Relaxed structures from a DFT study of a free-standing 1.78 nm thick (10-10) film of TaN (P-6m2); 14 atomic layers, unlike faces with the top one Ta-terminated

They can include metastable forms, forms that only their symmetry keeps from distorting, and reference structures, such as a clean host or a free molecule. Many lattices were held, and may come from another functional.

A film (7 N and 7 Ta atoms), relaxed in PBEsol:
14
Lattice="2.8862 0 0 0 2.9372 0 0 0 31.1" pbc="T T F"
N 1.443 1.469 7.725
Ta 0 0 8.308
N 1.443 0 10.062
Ta 0 1.469 10.89
N 1.443 1.469 12.589
Ta 0 0 13.426
N 1.443 0 15.123
Ta 0 1.469 15.962
N 1.443 1.469 17.654
Ta 0 0 18.494
N 1.443 0 20.184
Ta 0 1.469 21.033
N 1.443 1.469 22.696
Ta 0 0 23.554

A film (7 N and 7 Ta atoms), relaxed in r2SCAN:
14
Lattice="2.8862 0 0 0 2.9372 0 0 0 31.1" pbc="T T F"
N 1.443 1.469 7.652
Ta 0 0 8.252
N 1.443 0 10.016
Ta 0 1.469 10.856
N 1.443 1.469 12.568
Ta 0 0 13.412
N 1.443 0 15.122
Ta 0 1.469 15.968
N 1.443 1.469 17.672
Ta 0 0 18.519
N 1.443 0 20.221
Ta 0 1.469 21.077
N 1.443 1.469 22.749
Ta 0 0 23.618
